Relaxed structures from a DFT study of C2H5 adsorbed on Si-terminated TiSi(210) (axes b < c < a)

They can include metastable forms and reference structures, such as a clean host or a free molecule. Learned potentials proposed many of the starting structures, and made any amorphous part.

A slab (C2H5Si32Ti32), relaxed in rev-vdW-DF2 with the first 36 atoms held:
71
Lattice="10.9641 0 0 -4.5495 8.8918 0 0 0 25" pbc="T T F"
Si -0.157 1.901 6
Si 4.657 3.206 6
Si -2.432 6.347 6
Si 2.382 7.652 6
Ti 2.087 3.151 6.142
Ti 6.984 4.295 6.142
Ti -0.188 7.597 6.142
Ti 4.709 8.741 6.142
Ti 1.447 0.019 6.636
Ti 6.344 1.162 6.636
Ti -0.828 4.465 6.636
Ti 4.069 5.608 6.636
Si 3.774 1.107 6.778
Si 8.588 2.413 6.778
Si 1.499 5.553 6.778
Si 6.313 6.859 6.778
Si 8.401 0.67 8.426
Si 2.251 1.975 8.426
Si 6.126 5.116 8.426
Si -0.024 6.421 8.426
Ti -0.319 1.92 8.568
Ti 4.578 3.064 8.568
Ti -2.594 6.366 8.568
Ti 2.303 7.51 8.568
Ti 7.73 3.234 9.062
Ti 1.663 4.377 9.062
Ti 5.455 7.68 9.062
Ti -0.612 8.823 9.062
Si 6.182 1.181 9.204
Si -0.907 4.322 9.204
Si 3.907 5.627 9.204
Si -3.182 8.768 9.204
Si -0.155 0.744 10.852
Si 3.72 3.885 10.852
Si -2.43 5.19 10.852
Si 1.445 8.331 10.852
Ti 8.227 0.701 11.031
Ti 2.174 1.816 11.039
Ti 5.954 5.137 11.029
Ti -0.097 6.262 11.047
Ti 5.311 1.998 11.509
Ti -0.756 3.14 11.513
Ti 3.054 6.432 11.539
Ti -3.024 7.587 11.508
Si 7.613 3.14 11.627
Si 1.517 4.333 11.63
Si 5.349 7.577 11.617
Si -0.756 8.782 11.628
Ti -0.227 0.623 13.348
Ti 3.575 3.864 13.331
Ti -2.502 5.07 13.356
Ti 1.299 8.363 13.358
Si 3.878 8.389 13.429
Si 1.291 2.708 13.529
Si 6.16 3.925 13.516
Si -0.975 7.159 13.539
Ti 2.93 0.813 13.77
Ti 7.85 1.908 13.771
Ti 0.645 5.245 13.774
Ti 5.565 6.36 13.784
Si 5.224 1.83 14.186
Si -0.952 3.176 14.191
Si -3.227 7.616 14.187
Si 2.943 6.286 14.268
H 5.209 6.151 15.802
C 4.085 6.251 15.902
H 3.816 5.288 16.368
H 4.107 8.374 16.418
C 3.824 7.411 16.869
H 2.759 7.465 17.135
H 4.405 7.284 17.796

A slab (C2H5Si32Ti32), relaxed in rev-vdW-DF2 with the first 36 atoms held:
71
Lattice="10.9641 0 0 -4.5495 8.8918 0 0 0 25" pbc="T T F"
Si -0.157 1.901 6
Si 4.657 3.206 6
Si -2.432 6.347 6
Si 2.382 7.652 6
Ti 2.087 3.151 6.142
Ti 6.984 4.295 6.142
Ti -0.188 7.597 6.142
Ti 4.709 8.741 6.142
Ti 1.447 0.019 6.636
Ti 6.344 1.162 6.636
Ti -0.828 4.465 6.636
Ti 4.069 5.608 6.636
Si 3.774 1.107 6.778
Si 8.588 2.413 6.778
Si 1.499 5.553 6.778
Si 6.313 6.859 6.778
Si 8.401 0.67 8.426
Si 2.251 1.975 8.426
Si 6.126 5.116 8.426
Si -0.024 6.421 8.426
Ti -0.319 1.92 8.568
Ti 4.578 3.064 8.568
Ti -2.594 6.366 8.568
Ti 2.303 7.51 8.568
Ti 7.73 3.234 9.062
Ti 1.663 4.377 9.062
Ti 5.455 7.68 9.062
Ti -0.612 8.823 9.062
Si 6.182 1.181 9.204
Si -0.907 4.322 9.204
Si 3.907 5.627 9.204
Si -3.182 8.768 9.204
Si -0.155 0.744 10.852
Si 3.72 3.885 10.852
Si -2.43 5.19 10.852
Si 1.445 8.331 10.852
Ti 8.228 0.701 11.045
Ti 2.175 1.815 11.032
Ti 5.951 5.145 11.037
Ti -0.107 6.269 11.029
Ti 5.313 1.994 11.515
Ti -0.75 3.157 11.54
Ti 3.042 6.445 11.51
Ti -3.027 7.582 11.508
Si 7.612 3.14 11.631
Si 1.518 4.35 11.618
Si 5.339 7.585 11.627
Si -0.756 8.782 11.627
Ti 3.581 3.901 13.349
Ti -2.534 5.088 13.333
Ti -0.218 0.609 13.355
Si 1.319 2.683 13.435
Ti 1.304 8.347 13.357
Si 6.159 3.909 13.528
Si -0.969 7.146 13.521
Si 3.892 8.357 13.536
Ti 2.936 0.803 13.774
Ti 7.837 1.897 13.771
Ti 0.657 5.234 13.787
Ti 5.58 6.346 13.768
Si 5.226 1.819 14.193
Si 2.945 6.269 14.186
Si -3.22 7.617 14.181
Si -0.94 3.154 14.265
H 0.447 4.935 15.815
C -0.265 4.058 15.903
H -2.057 5.268 16.276
H 0.357 3.307 16.416
C -1.427 4.523 16.789
H 8.893 3.676 17.067
H -1.053 4.988 17.715

A slab (C2H5Si32Ti32), relaxed in rev-vdW-DF2 with the first 36 atoms held:
71
Lattice="10.9641 0 0 -4.5495 8.8918 0 0 0 25" pbc="T T F"
Si -0.157 1.901 6
Si 4.657 3.206 6
Si -2.432 6.347 6
Si 2.382 7.652 6
Ti 2.087 3.151 6.142
Ti 6.984 4.295 6.142
Ti -0.188 7.597 6.142
Ti 4.709 8.741 6.142
Ti 1.447 0.019 6.636
Ti 6.344 1.162 6.636
Ti -0.828 4.465 6.636
Ti 4.069 5.608 6.636
Si 3.774 1.107 6.778
Si 8.588 2.413 6.778
Si 1.499 5.553 6.778
Si 6.313 6.859 6.778
Si 8.401 0.67 8.426
Si 2.251 1.975 8.426
Si 6.126 5.116 8.426
Si -0.024 6.421 8.426
Ti -0.319 1.92 8.568
Ti 4.578 3.064 8.568
Ti -2.594 6.366 8.568
Ti 2.303 7.51 8.568
Ti 7.73 3.234 9.062
Ti 1.663 4.377 9.062
Ti 5.455 7.68 9.062
Ti -0.612 8.823 9.062
Si 6.182 1.181 9.204
Si -0.907 4.322 9.204
Si 3.907 5.627 9.204
Si -3.182 8.768 9.204
Si -0.155 0.744 10.852
Si 3.72 3.885 10.852
Si -2.43 5.19 10.852
Si 1.445 8.331 10.852
Ti 8.229 0.694 11.033
Ti 2.174 1.819 11.034
Ti 5.954 5.143 11.038
Ti -0.102 6.265 11.042
Ti 5.317 1.998 11.507
Ti -0.749 3.138 11.507
Ti 3.039 6.442 11.516
Ti -3.029 7.596 11.54
Si 7.62 3.133 11.62
Si 1.521 4.34 11.626
Si 5.342 7.584 11.625
Si -0.759 8.795 11.64
Ti -0.229 0.623 13.338
Ti -2.481 5.043 13.343
Ti 1.316 8.343 13.348
Ti 3.592 3.902 13.353
Si 1.31 2.705 13.506
Si 6.184 3.914 13.521
Si -0.971 7.142 13.47
Si 3.896 8.351 13.525
Ti 5.551 6.327 13.746
Ti 2.963 0.833 13.832
Ti 7.87 1.897 13.762
Ti 0.656 5.257 13.769
Si 5.263 1.834 14.172
Si -0.932 3.159 14.185
Si 2.948 6.262 14.194
Si -3.237 7.571 14.338
H 3.641 0.224 15.923
H 2.084 1.191 15.925
C -2.722 7.919 16.202
C 2.622 0.315 16.365
H -2.148 7.055 16.573
H -3.665 7.967 16.771
H 2.807 0.606 17.411

A slab (C2H5Si32Ti32), relaxed in rev-vdW-DF2 with the first 36 atoms held:
71
Lattice="10.9641 0 0 -4.5495 8.8918 0 0 0 25" pbc="T T F"
Si -0.157 1.901 6
Si 4.657 3.206 6
Si -2.432 6.347 6
Si 2.382 7.652 6
Ti 2.087 3.151 6.142
Ti 6.984 4.295 6.142
Ti -0.188 7.597 6.142
Ti 4.709 8.741 6.142
Ti 1.447 0.019 6.636
Ti 6.344 1.162 6.636
Ti -0.828 4.465 6.636
Ti 4.069 5.608 6.636
Si 3.774 1.107 6.778
Si 8.588 2.413 6.778
Si 1.499 5.553 6.778
Si 6.313 6.859 6.778
Si 8.401 0.67 8.426
Si 2.251 1.975 8.426
Si 6.126 5.116 8.426
Si -0.024 6.421 8.426
Ti -0.319 1.92 8.568
Ti 4.578 3.064 8.568
Ti -2.594 6.366 8.568
Ti 2.303 7.51 8.568
Ti 7.73 3.234 9.062
Ti 1.663 4.377 9.062
Ti 5.455 7.68 9.062
Ti -0.612 8.823 9.062
Si 6.182 1.181 9.204
Si -0.907 4.322 9.204
Si 3.907 5.627 9.204
Si -3.182 8.768 9.204
Si -0.155 0.744 10.852
Si 3.72 3.885 10.852
Si -2.43 5.19 10.852
Si 1.445 8.331 10.852
Ti 8.229 0.709 11.032
Ti 2.173 1.817 11.038
Ti 5.955 5.145 11.045
Ti -0.102 6.271 11.042
Ti 5.32 1.999 11.508
Ti -0.76 3.127 11.515
Ti 3.045 6.444 11.511
Ti -3.022 7.585 11.509
Si 7.611 3.141 11.645
Si 1.513 4.345 11.625
Si 5.348 7.59 11.619
Si -0.757 8.79 11.624
Ti 1.306 8.364 13.345
Ti -0.249 0.655 13.367
Ti 3.607 3.931 13.355
Ti -2.521 5.11 13.353
Si 3.879 8.361 13.442
Si 1.339 2.736 13.504
Si 6.187 3.924 13.541
Si -0.97 7.18 13.532
Ti 2.951 0.833 13.767
Ti 0.704 5.314 13.764
Ti 5.601 6.362 13.76
Ti 7.941 1.929 13.852
Si -0.915 3.327 14.134
Si 5.238 1.842 14.167
Si 2.986 6.297 14.198
Si -3.217 7.658 14.185
H 10.358 0.807 15.44
C 9.808 1.79 15.514
H 7.615 1.16 15.738
H -0.492 2.378 16.174
C 8.497 1.6 16.289
H 8.162 2.542 16.742
H 8.634 0.85 17.084

A slab (C2H5Si32Ti32), relaxed in rev-vdW-DF2 with the first 36 atoms held:
71
Lattice="10.9641 0 0 -4.5495 8.8918 0 0 0 25" pbc="T T F"
Si -0.157 1.901 6
Si 4.657 3.206 6
Si -2.432 6.347 6
Si 2.382 7.652 6
Ti 2.087 3.151 6.142
Ti 6.984 4.295 6.142
Ti -0.188 7.597 6.142
Ti 4.709 8.741 6.142
Ti 1.447 0.019 6.636
Ti 6.344 1.162 6.636
Ti -0.828 4.465 6.636
Ti 4.069 5.608 6.636
Si 3.774 1.107 6.778
Si 8.588 2.413 6.778
Si 1.499 5.553 6.778
Si 6.313 6.859 6.778
Si 8.401 0.67 8.426
Si 2.251 1.975 8.426
Si 6.126 5.116 8.426
Si -0.024 6.421 8.426
Ti -0.319 1.92 8.568
Ti 4.578 3.064 8.568
Ti -2.594 6.366 8.568
Ti 2.303 7.51 8.568
Ti 7.73 3.234 9.062
Ti 1.663 4.377 9.062
Ti 5.455 7.68 9.062
Ti -0.612 8.823 9.062
Si 6.182 1.181 9.204
Si -0.907 4.322 9.204
Si 3.907 5.627 9.204
Si -3.182 8.768 9.204
Si -0.155 0.744 10.852
Si 3.72 3.885 10.852
Si -2.43 5.19 10.852
Si 1.445 8.331 10.852
Ti 8.227 0.696 11.037
Ti 2.176 1.818 11.045
Ti 5.958 5.138 11.042
Ti -0.092 6.258 11.032
Ti 5.316 2.002 11.51
Ti -0.747 3.143 11.506
Ti 3.025 6.443 11.517
Ti -3.023 7.589 11.508
Si 7.619 3.134 11.624
Si 1.518 4.333 11.645
Si 5.343 7.576 11.625
Si -0.747 8.787 11.619
Ti -2.486 5.059 13.344
Ti -0.187 0.627 13.354
Ti 3.602 3.862 13.353
Si -0.982 7.147 13.442
Ti 1.318 8.311 13.366
Si 1.321 2.721 13.542
Si 6.187 3.904 13.533
Si 3.933 8.376 13.503
Ti 2.953 0.818 13.763
Ti 7.884 1.905 13.765
Ti 5.652 6.353 13.762
Ti 0.727 5.31 13.855
Si 3.091 6.206 14.134
Si 5.258 1.806 14.184
Si -0.925 3.171 14.166
Si -3.18 7.631 14.198
H 1.228 7.934 15.442
C 1.703 6.913 15.513
H -0.097 5.515 15.736
H 2.569 7.104 16.172
C 0.782 5.96 16.287
H 1.349 5.13 16.73
H 0.262 6.505 17.09
